Relaxed structures from a DFT study of TaF3 adsorbed on Si-terminated TaSi2(10-12)

They can include metastable forms and reference structures, such as a clean host or a free molecule. Learned potentials proposed many of the starting structures, and made any amorphous part.

A slab (F3Si60Ta28), relaxed in rev-vdW-DF2 with the first 45 atoms held:
91
Lattice="14.3049 0 0 -4.6427 10.6756 0 0 0 22.5" pbc="T T F"
Si 10.787 1.638 6
Si 6.519 2.264 6.038
Si -0.298 5.197 6
Si 9.74 5.822 6.038
Si 2.923 8.755 6
Si -1.344 9.381 6.038
Si 13.721 0.529 6.488
Si 2.636 4.087 6.488
Si 5.857 7.646 6.488
Ta 8.317 0.564 6.88
Si 4.068 1.101 6.86
Ta 11.538 4.123 6.88
Si 7.289 4.66 6.86
Ta 0.454 7.681 6.88
Si 10.509 8.218 6.86
Ta 0.257 3.004 7.31
Ta 3.478 6.563 7.31
Ta 6.698 10.121 7.31
Ta 1.67 0.107 7.74
Ta 4.891 3.665 7.74
Ta 8.112 7.224 7.74
Si 9.069 3.049 7.759
Si -2.015 6.607 7.759
Si 1.205 10.166 7.759
Si 12.182 1.921 8.132
Si 1.098 5.48 8.132
Si 4.319 9.038 8.132
Si 6.761 2.045 8.581
Si 2.493 2.671 8.62
Si 9.981 5.604 8.581
Si 5.714 6.229 8.62
Si -1.103 9.162 8.581
Si 8.935 9.788 8.62
Si 9.695 0.936 9.069
Si -1.389 4.494 9.069
Si 1.831 8.053 9.069
Si 0.042 1.508 9.442
Si 3.263 5.067 9.442
Si 6.483 8.625 9.442
Ta 4.291 0.971 9.461
Ta 7.512 4.53 9.461
Ta 10.733 8.088 9.461
Ta 10.536 3.411 9.891
Ta -0.548 6.97 9.891
Ta 2.672 10.528 9.891
Ta 11.94 0.523 10.311
Si 5.054 3.465 10.309
Si 8.263 6.994 10.305
Ta 4.083 7.616 10.322
Si -2.844 10.55 10.3
Ta 0.876 4.128 10.437
Si 8.184 2.331 10.722
Si 11.365 5.886 10.682
Si 0.301 9.425 10.726
Si 2.791 2.453 11.105
Si 12.798 3.111 11.213
Si 5.941 6.019 11.245
Si 1.722 6.705 11.181
Si 9.138 9.564 11.233
Si 4.918 10.195 11.152
Si 5.707 1.354 11.65
Si 8.864 4.925 11.7
Si -2.183 8.472 11.733
Ta 0.265 1.378 12.036
Ta 3.56 4.965 11.996
Ta 6.727 8.505 12.006
Si -0.84 5.501 12.112
Si 2.511 9.034 12.058
Si 10.405 1.94 12.229
Ta 3.272 0.26 12.37
Ta 6.536 3.793 12.399
Ta 9.77 7.347 12.376
Si 12.206 0.284 12.941
Ta 7.932 0.909 12.925
Ta 11.108 4.491 12.855
Ta 0.115 8.041 12.941
Si 4.279 7.427 13.041
Si 1.762 3.176 13.209
Si 1.267 5.503 13.229
Si 7.366 6.229 13.237
Si -3.742 9.763 13.234
Si 4.2 2.675 13.289
Si 5.142 9.796 13.546
Si 12.699 2.631 13.605
Si 8.845 3.377 13.627
Si -2.248 6.882 13.638
Si 0.765 10.555 13.596
Ta 2.71 9.261 14.651
F 1.208 7.883 14.92
F 7.806 0.537 15.138
F 3.283 8.8 16.407

A slab (F3Si60Ta28), relaxed in rev-vdW-DF2 with the first 45 atoms held:
91
Lattice="14.3049 0 0 -4.6427 10.6756 0 0 0 22.5" pbc="T T F"
Si 10.787 1.638 6
Si 6.519 2.264 6.038
Si -0.298 5.197 6
Si 9.74 5.822 6.038
Si 2.923 8.755 6
Si -1.344 9.381 6.038
Si 13.721 0.529 6.488
Si 2.636 4.087 6.488
Si 5.857 7.646 6.488
Ta 8.317 0.564 6.88
Si 4.068 1.101 6.86
Ta 11.538 4.123 6.88
Si 7.289 4.66 6.86
Ta 0.454 7.681 6.88
Si 10.509 8.218 6.86
Ta 0.257 3.004 7.31
Ta 3.478 6.563 7.31
Ta 6.698 10.121 7.31
Ta 1.67 0.107 7.74
Ta 4.891 3.665 7.74
Ta 8.112 7.224 7.74
Si 9.069 3.049 7.759
Si -2.015 6.607 7.759
Si 1.205 10.166 7.759
Si 12.182 1.921 8.132
Si 1.098 5.48 8.132
Si 4.319 9.038 8.132
Si 6.761 2.045 8.581
Si 2.493 2.671 8.62
Si 9.981 5.604 8.581
Si 5.714 6.229 8.62
Si -1.103 9.162 8.581
Si 8.935 9.788 8.62
Si 9.695 0.936 9.069
Si -1.389 4.494 9.069
Si 1.831 8.053 9.069
Si 0.042 1.508 9.442
Si 3.263 5.067 9.442
Si 6.483 8.625 9.442
Ta 4.291 0.971 9.461
Ta 7.512 4.53 9.461
Ta 10.733 8.088 9.461
Ta 10.536 3.411 9.891
Ta -0.548 6.97 9.891
Ta 2.672 10.528 9.891
Ta 11.944 0.5 10.312
Si 5.041 3.446 10.307
Ta 0.865 4.073 10.303
Si 8.258 6.995 10.298
Ta 4.066 7.627 10.295
Si -2.789 10.582 10.357
Si 8.18 2.326 10.678
Si 11.409 5.874 10.697
Si 0.308 9.439 10.737
Si 9.189 9.566 11.102
Si 4.917 10.163 11.149
Si 12.789 3.054 11.171
Si 1.675 6.647 11.179
Si 2.676 2.458 11.282
Si 5.919 6.035 11.267
Si 5.683 1.361 11.669
Si 8.861 4.919 11.701
Si -2.188 8.503 11.687
Ta 0.252 1.373 12.026
Ta 3.506 4.986 12.021
Ta 6.772 8.522 12.044
Si 10.341 1.917 12.143
Si -0.697 5.499 12.207
Si 2.529 9.024 12.214
Ta 6.556 3.799 12.364
Ta 9.751 7.328 12.375
Ta 3.384 0.278 12.455
Ta 7.935 0.909 12.806
Ta 11.112 4.386 12.774
Si 1.078 3.796 12.949
Si 4.382 7.415 12.934
Si 12.134 0.303 12.977
Ta 0.042 8.06 12.983
Si 4.24 2.741 13.178
Si 7.391 6.198 13.254
Si 9.467 9.699 13.441
Si 12.707 2.595 13.596
Si 8.865 3.304 13.614
Si 1.694 6.163 13.576
Si 5.009 9.852 13.568
Si 1.097 10.515 13.604
Si -2.412 6.522 13.769
Ta -2.545 8.935 14.313
F 2.818 0.172 14.539
F -0.55 8.541 14.987
F -3.109 8.893 16.128

A slab (F3Si60Ta28), relaxed in rev-vdW-DF2 with the first 45 atoms held:
91
Lattice="14.3049 0 0 -4.6427 10.6756 0 0 0 22.5" pbc="T T F"
Si 10.787 1.638 6
Si 6.519 2.264 6.038
Si -0.298 5.197 6
Si 9.74 5.822 6.038
Si 2.923 8.755 6
Si -1.344 9.381 6.038
Si 13.721 0.529 6.488
Si 2.636 4.087 6.488
Si 5.857 7.646 6.488
Ta 8.317 0.564 6.88
Si 4.068 1.101 6.86
Ta 11.538 4.123 6.88
Si 7.289 4.66 6.86
Ta 0.454 7.681 6.88
Si 10.509 8.218 6.86
Ta 0.257 3.004 7.31
Ta 3.478 6.563 7.31
Ta 6.698 10.121 7.31
Ta 1.67 0.107 7.74
Ta 4.891 3.665 7.74
Ta 8.112 7.224 7.74
Si 9.069 3.049 7.759
Si -2.015 6.607 7.759
Si 1.205 10.166 7.759
Si 12.182 1.921 8.132
Si 1.098 5.48 8.132
Si 4.319 9.038 8.132
Si 6.761 2.045 8.581
Si 2.493 2.671 8.62
Si 9.981 5.604 8.581
Si 5.714 6.229 8.62
Si -1.103 9.162 8.581
Si 8.935 9.788 8.62
Si 9.695 0.936 9.069
Si -1.389 4.494 9.069
Si 1.831 8.053 9.069
Si 0.042 1.508 9.442
Si 3.263 5.067 9.442
Si 6.483 8.625 9.442
Ta 4.291 0.971 9.461
Ta 7.512 4.53 9.461
Ta 10.733 8.088 9.461
Ta 10.536 3.411 9.891
Ta -0.548 6.97 9.891
Ta 2.672 10.528 9.891
Ta 11.944 0.519 10.302
Si 5.048 3.443 10.312
Ta 0.862 4.074 10.303
Si 8.27 7.002 10.298
Ta 4.083 7.633 10.33
Si -2.818 10.555 10.307
Si 8.178 2.334 10.709
Si 11.395 5.888 10.69
Si 0.307 9.432 10.697
Si 4.917 10.189 11.133
Si 2.703 2.461 11.242
Si 12.779 3.077 11.165
Si 5.92 6.015 11.242
Si 1.701 6.646 11.17
Si 9.142 9.576 11.252
Si 5.668 1.357 11.742
Si 8.879 4.931 11.681
Si -2.218 8.473 11.706
Ta 0.283 1.404 12.031
Ta 3.519 4.987 12.039
Ta 6.734 8.509 11.993
Si 2.505 9.036 12.144
Si 10.393 1.955 12.222
Si -0.691 5.469 12.18
Ta 3.319 0.231 12.386
Ta 6.545 3.805 12.384
Ta 9.762 7.353 12.375
Ta 11.131 4.483 12.837
Ta 0.034 7.991 12.821
Si 12.206 0.341 12.925
Ta 7.945 0.94 12.9
Si 1.146 3.761 12.95
Si 4.331 7.487 13.045
Si 4.127 2.688 13.237
Si 7.363 6.241 13.212
Si -3.703 9.78 13.235
Si 5.227 9.888 13.52
Si 12.826 2.738 13.582
Si 8.854 3.436 13.618
Si 1.572 6.082 13.556
Si -2.229 6.861 13.611
Si 0.839 10.328 13.684
Ta 3.015 9.423 14.88
F 7.809 0.851 15.022
F 2.282 7.865 15.689
F 3.958 9.667 16.502

A slab (F3Si60Ta28), relaxed in rev-vdW-DF2 with the first 45 atoms held:
91
Lattice="14.3049 0 0 -4.6427 10.6756 0 0 0 22.5" pbc="T T F"
Si 10.787 1.638 6
Si 6.519 2.264 6.038
Si -0.298 5.197 6
Si 9.74 5.822 6.038
Si 2.923 8.755 6
Si -1.344 9.381 6.038
Si 13.721 0.529 6.488
Si 2.636 4.087 6.488
Si 5.857 7.646 6.488
Ta 8.317 0.564 6.88
Si 4.068 1.101 6.86
Ta 11.538 4.123 6.88
Si 7.289 4.66 6.86
Ta 0.454 7.681 6.88
Si 10.509 8.218 6.86
Ta 0.257 3.004 7.31
Ta 3.478 6.563 7.31
Ta 6.698 10.121 7.31
Ta 1.67 0.107 7.74
Ta 4.891 3.665 7.74
Ta 8.112 7.224 7.74
Si 9.069 3.049 7.759
Si -2.015 6.607 7.759
Si 1.205 10.166 7.759
Si 12.182 1.921 8.132
Si 1.098 5.48 8.132
Si 4.319 9.038 8.132
Si 6.761 2.045 8.581
Si 2.493 2.671 8.62
Si 9.981 5.604 8.581
Si 5.714 6.229 8.62
Si -1.103 9.162 8.581
Si 8.935 9.788 8.62
Si 9.695 0.936 9.069
Si -1.389 4.494 9.069
Si 1.831 8.053 9.069
Si 0.042 1.508 9.442
Si 3.263 5.067 9.442
Si 6.483 8.625 9.442
Ta 4.291 0.971 9.461
Ta 7.512 4.53 9.461
Ta 10.733 8.088 9.461
Ta 10.536 3.411 9.891
Ta -0.548 6.97 9.891
Ta 2.672 10.528 9.891
Ta 11.942 0.52 10.305
Si 5.051 3.465 10.309
Si 8.259 6.996 10.308
Ta 4.082 7.615 10.316
Si -2.837 10.55 10.308
Ta 0.878 4.125 10.435
Si 8.185 2.334 10.709
Si 11.362 5.886 10.686
Si 0.305 9.433 10.723
Si 2.787 2.442 11.114
Si 12.799 3.111 11.213
Si 5.945 6.015 11.234
Si 1.721 6.707 11.184
Si 9.134 9.565 11.239
Si 4.918 10.187 11.152
Si 5.693 1.357 11.633
Si 8.855 4.923 11.717
Si -2.192 8.475 11.73
Ta 0.264 1.378 12.039
Ta 3.556 4.962 11.994
Ta 6.717 8.511 12.02
Si -0.845 5.498 12.117
Si 2.516 9.022 12.074
Si 10.405 1.937 12.209
Ta 3.296 0.248 12.383
Ta 6.534 3.788 12.397
Ta 9.763 7.347 12.379
Ta 7.919 0.909 12.832
Si 12.198 0.274 12.939
Ta 11.105 4.482 12.853
Ta 0.097 8.07 12.946
Si 4.354 7.41 13.015
Si 1.755 3.177 13.22
Si 1.258 5.49 13.224
Si 7.335 6.23 13.248
Si -3.744 9.768 13.236
Si 4.193 2.668 13.284
Si 12.69 2.614 13.602
Si 8.84 3.324 13.62
Si -2.262 6.88 13.632
Si 5.049 9.826 13.565
Si 0.849 10.614 13.625
Ta 2.674 9.064 14.714
F 0.993 7.848 14.909
F 3.302 7.781 15.984
F 2.985 10.453 15.967

A slab (F3Si60Ta28), relaxed in rev-vdW-DF2 with the first 45 atoms held:
91
Lattice="14.3049 0 0 -4.6427 10.6756 0 0 0 22.5" pbc="T T F"
Si 10.787 1.638 6
Si 6.519 2.264 6.038
Si -0.298 5.197 6
Si 9.74 5.822 6.038
Si 2.923 8.755 6
Si -1.344 9.381 6.038
Si 13.721 0.529 6.488
Si 2.636 4.087 6.488
Si 5.857 7.646 6.488
Ta 8.317 0.564 6.88
Si 4.068 1.101 6.86
Ta 11.538 4.123 6.88
Si 7.289 4.66 6.86
Ta 0.454 7.681 6.88
Si 10.509 8.218 6.86
Ta 0.257 3.004 7.31
Ta 3.478 6.563 7.31
Ta 6.698 10.121 7.31
Ta 1.67 0.107 7.74
Ta 4.891 3.665 7.74
Ta 8.112 7.224 7.74
Si 9.069 3.049 7.759
Si -2.015 6.607 7.759
Si 1.205 10.166 7.759
Si 12.182 1.921 8.132
Si 1.098 5.48 8.132
Si 4.319 9.038 8.132
Si 6.761 2.045 8.581
Si 2.493 2.671 8.62
Si 9.981 5.604 8.581
Si 5.714 6.229 8.62
Si -1.103 9.162 8.581
Si 8.935 9.788 8.62
Si 9.695 0.936 9.069
Si -1.389 4.494 9.069
Si 1.831 8.053 9.069
Si 0.042 1.508 9.442
Si 3.263 5.067 9.442
Si 6.483 8.625 9.442
Ta 4.291 0.971 9.461
Ta 7.512 4.53 9.461
Ta 10.733 8.088 9.461
Ta 10.536 3.411 9.891
Ta -0.548 6.97 9.891
Ta 2.672 10.528 9.891
Ta 11.945 0.517 10.3
Si 5.055 3.452 10.303
Ta 0.865 4.091 10.318
Si 8.264 6.998 10.31
Ta 4.092 7.626 10.325
Si -2.827 10.553 10.307
Si 8.184 2.321 10.73
Si 11.404 5.882 10.702
Si 0.293 9.427 10.719
Si 12.781 3.09 11.175
Si 5.934 6.013 11.249
Si 1.679 6.639 11.186
Si 4.923 10.195 11.184
Si 2.698 2.469 11.25
Si 9.135 9.575 11.257
Si 5.702 1.374 11.659
Si 8.866 4.907 11.721
Si -2.186 8.47 11.716
Ta 0.284 1.407 12.033
Ta 3.532 4.983 12.002
Ta 6.712 8.52 12.023
Si 2.469 9.029 11.987
Si 10.4 1.921 12.216
Si -0.675 5.481 12.256
Ta 3.312 0.249 12.386
Ta 6.544 3.79 12.395
Ta 9.777 7.346 12.374
Ta 11.123 4.471 12.845
Si 12.2 0.305 12.92
Ta 7.943 0.831 12.867
Si 1.127 3.868 12.954
Si 4.282 7.581 13.022
Ta 0.082 8.089 12.981
Si 4.182 2.684 13.2
Si 7.371 6.236 13.229
Si -3.706 9.776 13.236
Si 12.792 2.695 13.589
Si 8.861 3.284 13.63
Si 1.966 6.273 13.593
Si -2.254 6.862 13.618
Si 0.882 10.666 13.64
Si 5.207 9.964 13.821
Ta 2.446 8.863 14.567
F 0.535 8.271 15.158
F 5.773 9.765 15.339
F 3.032 8.911 16.367
